Relaxed structures: Cmcm Zr3AlN(010) on Im-3m W(100)

4 cells of Zr3AlN(010) on 12 of W(100), with [001] along [011]; the film is strained by −0.3% and −0.5% in the plane and +0.5% along its normal. The learned potential PET-MAD placed the film on the substrate, for up to three pairs of terminations. DFT then relaxed up to 6 Å on each side of the interface, with the rest of the substrate held and the rest of the film rigid, and the same atoms of each slab alone.

The interface (16 Al, 16 N, 96 W and 48 Zr atoms), relaxed in r2SCAN+rVV10:
176
Lattice="-6.3177 6.3177 0 -9.4765 -9.4765 0 0 0 38.4" pbc="T T F"
W -11.05 -7.898 7.628
W -14.209 -4.739 7.628
W -11.05 -4.739 7.628
W -7.891 -4.739 7.628
W -14.209 -1.58 7.628
W -11.05 -1.58 7.628
W -7.891 -1.58 7.628
W -4.732 -1.58 7.628
W -11.05 1.579 7.628
W -7.891 1.579 7.628
W -4.732 1.579 7.628
W -7.891 4.738 7.628
W -12.633 -6.317 9.023
W -9.474 -6.317 9.023
W -15.792 -3.158 9.023
W -12.633 -3.158 9.023
W -9.474 -3.158 9.023
W -6.315 -3.158 9.023
W -12.633 0.001 9.023
W -9.474 0.001 9.023
W -6.315 0.001 9.023
W -3.156 0.001 9.023
W -9.474 3.159 9.023
W -6.315 3.159 9.023
W -7.897 -7.897 10.674
W -11.056 -4.738 10.674
W -7.897 -4.738 10.674
W -4.738 -4.738 10.674
W -11.056 -1.579 10.674
W -7.897 -1.579 10.674
W -4.738 -1.579 10.674
W -1.579 -1.579 10.674
W -7.897 1.58 10.674
W -4.738 1.579 10.674
W -1.579 1.579 10.674
W -4.738 4.738 10.674
W -9.477 -6.318 12.217
W -6.318 -6.318 12.217
W -12.635 -3.159 12.217
W -9.477 -3.159 12.217
W -6.318 -3.159 12.217
W -3.159 -3.159 12.217
W -9.477 0 12.217
W -6.318 0 12.217
W -3.159 0 12.217
W 0 0 12.217
W -6.318 3.159 12.217
W -3.159 3.159 12.217
W -11.054 -4.741 13.818
W -7.899 -4.74 13.819
W -4.744 -4.738 13.819
W -14.214 -1.582 13.82
W -11.053 -1.58 13.819
W -7.897 -1.578 13.819
W -4.742 -1.577 13.818
W -1.581 -1.575 13.819
W -7.9 1.581 13.82
W -4.741 1.578 13.819
W -1.579 1.58 13.819
W -4.739 4.733 13.82
W -9.472 -6.325 15.365
W -12.631 -3.166 15.367
W -9.476 -3.158 15.374
W -6.321 -3.161 15.375
W -3.167 -3.153 15.367
W -12.634 -0.005 15.372
W -9.482 0.003 15.373
W -6.326 0.006 15.365
W -3.159 0.001 15.374
W -6.324 3.161 15.372
W -3.162 3.156 15.375
W -6.315 6.313 15.373
W -11.048 -7.889 16.995
W -7.91 -4.752 16.994
W -11.064 -4.732 16.975
W -4.768 -4.742 16.99
W -14.188 -1.612 16.988
W -11.033 -1.576 16.99
W -7.89 -1.57 16.995
W -4.734 -1.586 16.975
W -1.577 -1.555 16.99
W -7.931 1.608 16.988
W -4.753 1.568 16.994
W -4.744 4.71 16.99
W -9.48 -6.324 18.456
W -12.599 -3.2 18.487
W -9.429 -3.152 18.536
W -6.37 -3.167 18.539
W -15.749 -3.144 18.531
W -3.202 -3.12 18.487
W -12.66 -0.048 18.53
W -9.464 0.047 18.531
W -6.327 -0.001 18.456
W -3.154 0.05 18.536
W -6.367 3.137 18.53
W -3.169 3.109 18.539
Zr -11.18 -4.61 20.327
Zr -4.614 -1.701 20.327
Zr -10.739 -7.782 20.446
Zr -8.024 -5.074 20.443
Zr -5.006 -4.798 20.418
Zr -10.812 -1.505 20.409
Zr -7.785 -1.26 20.446
Zr -1.508 -1.332 20.409
Zr -5.077 1.456 20.442
Zr -4.802 4.473 20.418
Zr -13.969 -1.844 20.463
Zr -8.164 1.828 20.463
N -8.745 -7.1 22.018
N -7.104 0.736 22.019
N -6.439 -4.655 22.137
N -9.414 -1.693 22.135
N -1.697 0.066 22.135
N -4.66 3.041 22.138
N -11.662 -4.205 22.411
N -4.209 -2.182 22.411
Zr -7.936 -3.18 22.796
Zr -3.184 1.545 22.796
Zr -10.184 -5.663 22.948
Zr -5.667 -0.703 22.948
Zr -9.485 -8.775 23.253
Zr -7.076 -6.353 23.256
Zr -8.78 -0.004 23.253
Zr -6.357 2.405 23.256
Zr -10.994 -2.519 23.448
Zr -2.523 -1.513 23.449
Zr -13.328 -4.872 23.473
Zr -4.876 -3.847 23.473
Al -11.513 -6.788 25.024
Al -9.066 -4.337 25.023
Al -13.457 -2.391 25.037
Al -6.79 -2.035 25.024
Al -11.086 -0.029 25.049
Al -4.339 0.413 25.023
Al -8.713 2.341 25.038
Al -6.351 4.713 25.049
Zr -8.987 -6.866 26.403
Zr -6.618 -4.497 26.403
Zr -11.607 -4.244 26.4
Zr -4.249 -2.128 26.403
Zr -9.238 -1.875 26.4
Zr -1.879 0.241 26.403
Zr -6.869 0.495 26.4
Zr -4.5 2.864 26.4
Zr -14.639 -3.58 27.329
Zr -12.27 -1.211 27.329
Zr -9.9 1.158 27.329
Zr -7.531 3.528 27.329
N -9.896 -8.328 27.878
N -7.527 -5.959 27.878
N -13.07 -5.154 27.873
N -5.157 -3.589 27.878
N -10.701 -2.784 27.873
N -2.788 -1.22 27.878
N -8.332 -0.415 27.873
N -5.963 1.954 27.873
Zr -11.481 -6.738 28.358
Zr -9.112 -4.369 28.358
Zr -6.743 -2 28.358
Zr -4.374 0.369 28.358
Zr -8.426 -7.426 29.336
Zr -6.057 -5.057 29.336
Zr -12.169 -3.684 29.331
Zr -3.688 -2.688 29.336
Zr -9.8 -1.315 29.331
Zr -1.319 -0.318 29.336
Zr -7.431 1.054 29.331
Zr -5.062 3.423 29.331
Al -10.3 -5.551 30.623
Al -7.931 -3.182 30.623
Al -5.562 -0.813 30.623
Al -3.193 1.556 30.623
Al -14.639 -3.583 30.817
Al -12.27 -1.214 30.817
Al -9.9 1.155 30.817
Al -7.531 3.525 30.817

The strained slab of Cmcm Zr3AlN(010) alone (16 Al, 16 N and 48 Zr atoms), relaxed in r2SCAN+rVV10:
80
Lattice="-6.3177 6.3177 0 -9.4765 -9.4765 0 0 0 24" pbc="T T F"
Zr -10.299 -7.957 6.971
Zr -12.704 -5.552 6.971
Zr -7.93 -5.588 6.971
Zr -10.335 -3.182 6.971
Zr -5.56 -3.219 6.971
Zr -7.966 -0.813 6.971
Zr -3.191 -0.849 6.971
Zr -5.597 1.556 6.971
Zr -13.476 -2.411 7.815
Zr -11.107 -0.042 7.815
Zr -8.738 2.327 7.815
Zr -6.369 4.696 7.815
N -8.753 -7.133 8.293
N -6.384 -4.764 8.293
N -11.881 -4.006 8.293
N -4.015 -2.395 8.293
N -9.511 -1.637 8.293
N -1.646 -0.026 8.293
N -7.142 0.732 8.293
N -4.773 3.101 8.293
Zr -10.317 -5.57 8.926
Zr -7.948 -3.201 8.926
Zr -5.579 -0.832 8.926
Zr -3.21 1.537 8.926
Zr -9.636 -8.62 9.788
Zr -7.267 -6.25 9.788
Zr -13.367 -4.889 9.788
Zr -4.898 -3.881 9.788
Zr -10.998 -2.52 9.788
Zr -2.529 -1.512 9.788
Zr -8.629 -0.15 9.788
Zr -6.26 2.219 9.788
Al -11.501 -6.755 11.21
Al -9.132 -4.386 11.21
Al -13.476 -2.41 11.239
Al -6.763 -2.017 11.21
Al -11.107 -0.041 11.239
Al -4.394 0.352 11.21
Al -8.738 2.328 11.239
Al -6.368 4.697 11.239
Zr -9.007 -6.881 12.631
Zr -6.638 -4.512 12.631
Zr -11.627 -4.259 12.627
Zr -4.269 -2.143 12.631
Zr -9.258 -1.89 12.627
Zr -1.9 0.226 12.631
Zr -6.889 0.479 12.627
Zr -4.52 2.848 12.627
Zr -14.659 -3.595 13.557
Zr -12.29 -1.226 13.557
Zr -9.92 1.143 13.557
Zr -7.551 3.512 13.557
N -9.916 -8.343 14.105
N -7.547 -5.974 14.105
N -13.09 -5.169 14.101
N -5.178 -3.605 14.105
N -10.721 -2.8 14.101
N -2.808 -1.235 14.105
N -8.352 -0.431 14.101
N -5.983 1.939 14.101
Zr -11.501 -6.754 14.585
Zr -9.132 -4.385 14.585
Zr -6.763 -2.015 14.585
Zr -4.394 0.354 14.585
Zr -8.446 -7.441 15.564
Zr -6.077 -5.072 15.564
Zr -12.19 -3.7 15.559
Zr -3.708 -2.703 15.564
Zr -9.82 -1.33 15.559
Zr -1.339 -0.334 15.564
Zr -7.451 1.039 15.559
Zr -5.082 3.408 15.559
Al -10.32 -5.566 16.851
Al -7.951 -3.197 16.851
Al -5.582 -0.828 16.851
Al -3.213 1.541 16.851
Al -14.659 -3.598 17.045
Al -12.29 -1.229 17.045
Al -9.921 1.14 17.045
Al -7.551 3.509 17.045

The interface (16 Al, 16 N, 96 W and 48 Zr atoms), relaxed in r2SCAN+rVV10:
176
Lattice="-6.3177 6.3177 0 -9.4765 -9.4765 0 0 0 35.84" pbc="T T F"
W -11.05 -7.898 6.724
W -14.209 -4.739 6.724
W -11.05 -4.739 6.724
W -7.891 -4.739 6.724
W -14.209 -1.58 6.724
W -11.05 -1.58 6.724
W -7.891 -1.58 6.724
W -4.732 -1.58 6.724
W -11.05 1.579 6.724
W -7.891 1.579 6.724
W -4.732 1.579 6.724
W -7.891 4.738 6.724
W -12.633 -6.317 8.119
W -9.474 -6.317 8.119
W -15.792 -3.158 8.119
W -12.633 -3.158 8.119
W -9.474 -3.158 8.119
W -6.315 -3.158 8.119
W -12.633 0.001 8.119
W -9.474 0.001 8.119
W -6.315 0.001 8.119
W -3.156 0.001 8.119
W -9.474 3.159 8.119
W -6.315 3.159 8.119
W -7.897 -7.897 9.77
W -11.056 -4.738 9.77
W -7.897 -4.738 9.77
W -4.738 -4.738 9.77
W -11.056 -1.579 9.77
W -7.897 -1.579 9.77
W -4.738 -1.579 9.77
W -1.579 -1.579 9.77
W -7.897 1.58 9.77
W -4.738 1.579 9.77
W -1.579 1.579 9.77
W -4.738 4.738 9.77
W -9.477 -6.318 11.314
W -6.318 -6.318 11.314
W -12.635 -3.159 11.314
W -9.477 -3.159 11.314
W -6.318 -3.159 11.314
W -3.159 -3.159 11.314
W -9.477 0 11.314
W -6.318 0 11.314
W -3.159 0 11.314
W 0 0 11.314
W -6.318 3.159 11.314
W -3.159 3.159 11.314
W -7.915 -7.91 12.908
W -11.056 -4.742 12.896
W -7.891 -4.743 12.878
W -4.724 -4.72 12.908
W -11.059 -1.577 12.873
W -7.892 -1.579 12.895
W -4.733 -1.572 12.932
W -1.583 -1.575 12.944
W -7.893 1.593 12.93
W -4.741 1.583 12.915
W -1.586 1.575 12.932
W -4.751 4.735 12.931
W -12.659 -3.171 14.437
W -9.47 -3.163 14.408
W -12.625 -0.009 14.422
W -9.462 0.025 14.436
W -12.628 -6.315 14.469
W -9.473 -6.332 14.476
W -6.302 -3.16 14.476
W -3.155 -3.131 14.509
W -6.319 -0.006 14.469
W -3.165 0.007 14.529
W -0.026 -0.003 14.509
W -6.33 3.173 14.514
W -11.031 -1.601 15.943
W -7.878 -4.754 15.965
W -11.01 -4.712 16.026
W -7.92 -1.622 16.024
W -11.044 -7.881 16.148
W -7.938 -7.917 16.074
W -4.717 -4.696 16.073
W -4.752 -1.589 16.148
W -7.9 1.601 16.135
W -4.758 1.602 16.058
W -4.756 4.743 16.136
W -1.595 -1.562 16.206
W -12.485 -0.15 17.401
W -12.437 -6.166 17.518
W -12.593 -3.118 17.512
W -9.511 -3.115 17.501
W -6.466 -0.19 17.518
W -9.512 -0.039 17.51
W -3.187 -3.111 17.657
W -0.044 0.031 17.657
W -9.236 -6.02 17.803
W -6.611 -3.394 17.803
W -3.438 0.281 17.806
W -6.171 3.015 17.788
Al -14.18 -1.685 18.997
Al -10.946 1.543 18.991
Al -11.025 -4.419 19.083
Al -8.207 -1.601 19.084
Al -1.693 -1.462 19.068
Al -6.985 -5.643 19.53
Al -5.784 0.874 19.604
Al -4.022 2.64 19.607
Zr -11.077 -1.544 20.049
Zr -10.665 -6.747 20.429
Zr -13.414 -4.025 20.44
Zr -5.871 -1.956 20.424
Zr -8.596 0.796 20.433
Zr -8.612 -4.01 20.592
Zr -3.379 0.237 20.71
Zr -6.418 3.274 20.734
Zr -3.02 -2.615 21.569
Zr -0.526 -0.122 21.564
Zr -7.719 -7.226 21.698
Zr -5.394 -4.9 21.694
N -12.457 -2.535 21.925
N -10.085 -0.161 21.924
N -9.372 -5.656 22.026
N -6.963 -3.248 22.024
N -4.547 -1.031 22.076
N -2.111 1.404 22.077
N -7.761 2.187 22.081
N -5.332 4.618 22.082
Zr -10.957 -4.084 22.489
Zr -8.535 -1.661 22.485
Zr -6.112 0.632 22.556
Zr -3.776 2.969 22.558
Zr -11.507 -1.111 23.414
Zr -10.24 -7.1 23.506
Zr -7.906 -4.711 23.485
Zr -13.888 -3.462 23.501
Zr -5.519 -2.379 23.503
Zr -9.157 1.268 23.499
Zr -3.108 -0.034 23.558
Zr -6.805 3.664 23.56
Al -7.722 -7.263 24.866
Al -12.068 -5.291 24.888
Al -5.353 -4.894 24.866
Al -9.699 -2.921 24.888
Al -2.984 -2.525 24.866
Al -7.33 -0.552 24.888
Al -0.615 -0.155 24.866
Al -4.961 1.817 24.888
Zr -9.596 -5.397 26.356
Zr -7.227 -3.028 26.356
Zr -12.177 -2.815 26.357
Zr -4.857 -0.659 26.356
Zr -9.808 -0.446 26.357
Zr -2.488 1.711 26.356
Zr -7.439 1.923 26.357
Zr -5.069 4.293 26.357
Zr -8.91 -8.447 27.116
Zr -6.541 -6.078 27.116
Zr -4.172 -3.708 27.116
Zr -1.802 -1.339 27.116
N -10.45 -6.909 27.834
N -8.081 -4.54 27.834
N -13.694 -3.668 27.832
N -5.712 -2.171 27.834
N -11.325 -1.299 27.832
N -3.343 0.198 27.834
N -8.956 1.071 27.832
N -6.587 3.44 27.832
Zr -12.071 -5.29 28.338
Zr -9.702 -2.921 28.338
Zr -7.333 -0.551 28.338
Zr -4.964 1.818 28.338
Zr -8.883 -6.102 29.175
Zr -6.514 -3.733 29.175
Zr -12.887 -2.101 29.173
Zr -4.145 -1.364 29.175
Zr -10.518 0.268 29.173
Zr -1.776 1.005 29.175
Zr -8.149 2.637 29.173
Zr -5.78 5.006 29.173

The strained slab of Cmcm Zr3AlN(010) alone (16 Al, 16 N and 48 Zr atoms), relaxed in r2SCAN+rVV10:
80
Lattice="-6.3177 6.3177 0 -9.4765 -9.4765 0 0 0 24" pbc="T T F"
Al -10.872 -4.088 6.975
Al -8.504 -1.719 6.966
Al -6.134 0.651 6.974
Al -3.766 3.019 6.966
Al -8.973 -8.505 7.226
Al -6.456 -5.988 7.227
Al -4.234 -3.767 7.226
Al -1.718 -1.25 7.227
Zr -10.781 -6.56 8.44
Zr -8.401 -4.18 8.44
Zr -13.345 -3.996 8.439
Zr -6.043 -1.821 8.44
Zr -10.966 -1.616 8.439
Zr -3.663 0.559 8.44
Zr -8.606 0.742 8.439
Zr -6.228 3.122 8.439
Zr -7.714 -7.246 9.403
Zr -2.976 -2.508 9.403
Zr -5.345 -4.878 9.5
Zr -0.607 -0.14 9.5
N -9.298 -5.663 9.874
N -6.936 -3.286 9.892
N -12.448 -2.512 9.873
N -4.559 -0.925 9.874
N -10.071 -0.152 9.891
N -2.198 1.453 9.892
N -7.71 2.226 9.873
N -5.333 4.587 9.891
Zr -10.873 -4.088 10.441
Zr -6.135 0.65 10.441
Zr -8.504 -1.719 10.456
Zr -3.766 3.02 10.456
Zr -10.22 -7.103 11.37
Zr -7.857 -4.741 11.369
Zr -13.889 -3.434 11.369
Zr -5.482 -2.365 11.37
Zr -11.526 -1.072 11.369
Zr -3.119 -0.002 11.369
Zr -9.15 1.304 11.369
Zr -6.787 3.666 11.369
Al -7.712 -7.245 12.743
Al -5.343 -4.876 12.743
Al -2.974 -2.507 12.743
Al -0.605 -0.138 12.743
Al -12.058 -5.273 12.765
Al -9.689 -2.904 12.765
Al -7.32 -0.535 12.765
Al -4.951 1.834 12.765
Zr -9.586 -5.379 14.233
Zr -7.216 -3.01 14.233
Zr -12.167 -2.797 14.234
Zr -4.847 -0.641 14.233
Zr -9.798 -0.428 14.234
Zr -2.478 1.728 14.233
Zr -7.428 1.941 14.234
Zr -5.059 4.31 14.234
Zr -8.9 -8.429 14.993
Zr -6.531 -6.06 14.993
Zr -4.162 -3.691 14.993
Zr -1.792 -1.322 14.993
N -10.44 -6.892 15.71
N -8.071 -4.522 15.71
N -13.684 -3.65 15.709
N -5.702 -2.153 15.71
N -11.315 -1.281 15.709
N -3.333 0.216 15.71
N -8.946 1.088 15.709
N -6.577 3.457 15.709
Zr -12.061 -5.272 16.215
Zr -9.692 -2.903 16.215
Zr -7.323 -0.534 16.215
Zr -4.954 1.835 16.215
Zr -12.877 -2.084 17.05
Zr -10.508 0.285 17.05
Zr -8.139 2.654 17.05
Zr -5.77 5.024 17.05
Zr -8.873 -6.085 17.051
Zr -6.504 -3.716 17.051
Zr -4.135 -1.346 17.051
Zr -1.766 1.023 17.051

The interface (16 Al, 16 N, 96 W and 48 Zr atoms), relaxed in r2SCAN+rVV10:
176
Lattice="-6.3177 6.3177 0 -9.4765 -9.4765 0 0 0 38.4" pbc="T T F"
W -11.05 -7.898 7.391
W -14.209 -4.739 7.391
W -11.05 -4.739 7.391
W -7.891 -4.739 7.391
W -14.209 -1.58 7.391
W -11.05 -1.58 7.391
W -7.891 -1.58 7.391
W -4.732 -1.58 7.391
W -11.05 1.579 7.391
W -7.891 1.579 7.391
W -4.732 1.579 7.391
W -7.891 4.738 7.391
W -12.633 -6.317 8.786
W -9.474 -6.317 8.786
W -15.792 -3.158 8.786
W -12.633 -3.158 8.786
W -9.474 -3.158 8.786
W -6.315 -3.158 8.786
W -12.633 0.001 8.786
W -9.474 0.001 8.786
W -6.315 0.001 8.786
W -3.156 0.001 8.786
W -9.474 3.159 8.786
W -6.315 3.159 8.786
W -7.897 -7.897 10.436
W -11.056 -4.738 10.436
W -7.897 -4.738 10.436
W -4.738 -4.738 10.436
W -11.056 -1.579 10.436
W -7.897 -1.579 10.436
W -4.738 -1.579 10.436
W -1.579 -1.579 10.436
W -7.897 1.58 10.436
W -4.738 1.579 10.436
W -1.579 1.579 10.436
W -4.738 4.738 10.436
W -9.477 -6.318 11.98
W -6.318 -6.318 11.98
W -12.635 -3.159 11.98
W -9.477 -3.159 11.98
W -6.318 -3.159 11.98
W -3.159 -3.159 11.98
W -9.477 0 11.98
W -6.318 0 11.98
W -3.159 0 11.98
W 0 0 11.98
W -6.318 3.159 11.98
W -3.159 3.159 11.98
W -7.903 -7.9 13.579
W -11.056 -4.738 13.581
W -7.899 -4.739 13.576
W -11.054 -1.583 13.57
W -7.898 -1.579 13.567
W -4.738 -1.578 13.576
W -1.577 -1.574 13.58
W -11.053 1.576 13.57
W -7.894 1.577 13.569
W -4.738 1.579 13.581
W -1.582 1.583 13.6
W -4.738 4.738 13.582
W -12.63 -3.159 15.149
W -6.332 -3.146 15.114
W -12.636 -0.007 15.096
W -9.463 -0.017 15.13
W -0.011 0.01 15.13
W -9.471 3.157 15.097
W -6.32 3.152 15.148
W -9.492 -6.313 15.152
W -9.476 -3.158 15.164
W -6.32 -0.001 15.164
W -3.163 0.014 15.153
W -3.167 3.167 15.174
W -7.891 -7.882 16.713
W -11.045 -4.733 16.746
W -7.885 -4.7 16.739
W -11.01 -1.577 16.746
W -7.892 -1.585 16.749
W -4.78 -1.593 16.737
W -1.596 -1.588 16.715
W -7.901 1.531 16.744
W -11.055 1.576 16.677
W -4.742 1.569 16.742
W -4.733 4.732 16.73
W -1.626 1.626 16.832
W -0.012 0.01 18.125
W -12.566 0.05 18.138
W -9.532 3.086 18.137
W -9.416 -6.081 18.244
W -3.406 -0.067 18.244
W -12.414 -3.203 18.275
W -6.384 -3.094 18.259
W -9.397 -0.085 18.265
W -6.284 2.926 18.268
W -12.898 -6.017 18.595
W -9.437 -3.129 18.62
W -6.341 -0.033 18.629
Al -14.049 -1.432 19.507
Al -8.054 4.56 19.516
Al -11.051 1.568 19.557
Zr -7.363 -4.734 20.492
Zr -4.755 -2.128 20.502
Zr -11.036 -1.058 20.496
Zr -8.429 1.549 20.498
Al -6.335 6.295 20.511
Zr -9.891 -6.866 20.911
Zr -13.178 -3.592 20.926
Zr -2.643 0.414 20.913
Zr -5.875 3.668 20.919
Zr -7.897 -1.59 21.099
Zr -10.251 -3.954 21.545
Zr -5.546 0.752 21.568
Zr -12.635 -6.315 22.001
N -6.344 -3.145 22.067
N -9.442 -0.047 22.072
N -8.714 -5.543 22.229
N -11.841 -2.407 22.232
N -3.949 -0.774 22.236
N -7.079 2.353 22.235
N -1.634 1.622 22.508
N -4.697 4.683 22.533
Zr -11.054 1.563 22.655
Zr -13.438 -0.817 22.761
Zr -8.667 3.952 22.761
Zr -6.322 6.306 23.055
Zr -7.778 -4.001 23.533
Zr -5.488 -1.713 23.54
Zr -10.301 -1.48 23.537
Zr -8.013 0.813 23.541
Zr -10.109 -6.41 23.825
Zr -12.713 -3.806 23.831
Zr -3.075 0.62 23.828
Zr -5.682 3.227 23.832
Al -14.608 -1.99 25.114
Al -12.239 0.379 25.114
Al -9.869 2.749 25.114
Al -7.5 5.118 25.114
Al -10.263 -3.961 25.198
Al -7.894 -1.592 25.198
Al -5.525 0.777 25.198
Al -3.156 3.146 25.198
Zr -8.411 -5.819 26.588
Zr -6.041 -3.449 26.588
Zr -12.123 -2.108 26.587
Zr -3.672 -1.08 26.588
Zr -9.754 0.261 26.587
Zr -1.303 1.289 26.588
Zr -7.385 2.63 26.587
Zr -5.015 5 26.587
Zr -11.45 -5.147 27.481
Zr -9.081 -2.778 27.481
Zr -6.711 -0.409 27.481
Zr -4.342 1.96 27.481
N -9.886 -6.715 28.052
N -7.516 -4.346 28.052
N -13.023 -3.579 28.052
N -5.147 -1.977 28.052
N -10.654 -1.21 28.052
N -2.778 0.392 28.052
N -8.284 1.16 28.052
N -5.915 3.529 28.052
Zr -14.612 -1.989 28.521
Zr -12.243 0.38 28.521
Zr -9.874 2.749 28.521
Zr -7.505 5.118 28.521
Zr -9.014 -5.216 29.484
Zr -6.645 -2.847 29.484
Zr -11.523 -2.707 29.484
Zr -4.276 -0.477 29.484
Zr -9.153 -0.338 29.484
Zr -1.907 1.892 29.484
Zr -6.784 2.031 29.484
Zr -4.415 4.401 29.484
Al -11.452 -5.144 31.071
Al -9.083 -2.775 31.071
Al -6.713 -0.406 31.071
Al -4.344 1.963 31.071

The strained slab of Cmcm Zr3AlN(010) alone (16 Al, 16 N and 48 Zr atoms), relaxed in r2SCAN+rVV10:
80
Lattice="-6.3177 6.3177 0 -9.4765 -9.4765 0 0 0 25.6" pbc="T T F"
Al -7.117 -7.108 6.978
Al -4.749 -4.74 6.978
Al -2.379 -2.37 6.978
Al -0.011 -0.002 6.978
Zr -9.576 -7.018 8.482
Zr -7.207 -4.649 8.482
Zr -13.344 -3.25 8.481
Zr -4.838 -2.28 8.482
Zr -10.975 -0.881 8.482
Zr -2.469 0.089 8.482
Zr -8.606 1.488 8.481
Zr -6.237 3.857 8.482
Zr -10.275 -3.95 9.482
Zr -7.906 -1.58 9.482
Zr -5.537 0.789 9.482
Zr -3.168 3.158 9.482
N -8.695 -5.53 9.898
N -6.326 -3.161 9.898
N -11.856 -2.37 9.897
N -3.957 -0.791 9.898
N -9.486 0 9.897
N -1.588 1.578 9.898
N -7.117 2.369 9.897
N -4.748 4.738 9.897
Zr -7.117 -7.109 10.441
Zr -4.748 -4.739 10.441
Zr -2.378 -2.37 10.441
Zr -0.009 -0.001 10.441
Zr -10.161 -6.433 11.396
Zr -7.791 -4.064 11.396
Zr -12.759 -3.835 11.396
Zr -5.422 -1.695 11.396
Zr -10.39 -1.466 11.396
Zr -3.053 0.674 11.396
Zr -8.021 0.904 11.396
Zr -5.652 3.273 11.396
Al -8.301 -8.294 12.756
Al -5.932 -5.925 12.756
Al -10.274 -3.948 12.84
Al -3.563 -3.556 12.756
Al -7.905 -1.579 12.84
Al -1.193 -1.187 12.756
Al -5.536 0.79 12.84
Al -3.167 3.159 12.84
Zr -8.421 -5.805 14.23
Zr -6.052 -3.436 14.23
Zr -12.134 -2.095 14.229
Zr -3.683 -1.067 14.23
Zr -9.765 0.274 14.229
Zr -1.314 1.302 14.23
Zr -7.396 2.643 14.229
Zr -5.027 5.013 14.229
Zr -11.461 -5.134 15.123
Zr -9.092 -2.765 15.123
Zr -6.722 -0.396 15.123
Zr -4.353 1.973 15.123
N -9.897 -6.702 15.694
N -7.527 -4.333 15.694
N -13.034 -3.566 15.694
N -5.158 -1.964 15.694
N -10.665 -1.196 15.694
N -2.789 0.405 15.694
N -8.296 1.173 15.694
N -5.926 3.542 15.694
Zr -8.306 -8.294 16.163
Zr -5.936 -5.924 16.163
Zr -3.567 -3.555 16.163
Zr -1.198 -1.186 16.163
Zr -9.025 -5.202 17.126
Zr -6.656 -2.833 17.126
Zr -11.533 -2.694 17.126
Zr -4.287 -0.464 17.126
Zr -9.164 -0.325 17.126
Zr -1.918 1.905 17.126
Zr -6.795 2.045 17.126
Zr -4.426 4.414 17.126
Al -11.463 -5.131 18.713
Al -9.094 -2.762 18.713
Al -6.724 -0.393 18.713
Al -4.355 1.976 18.713
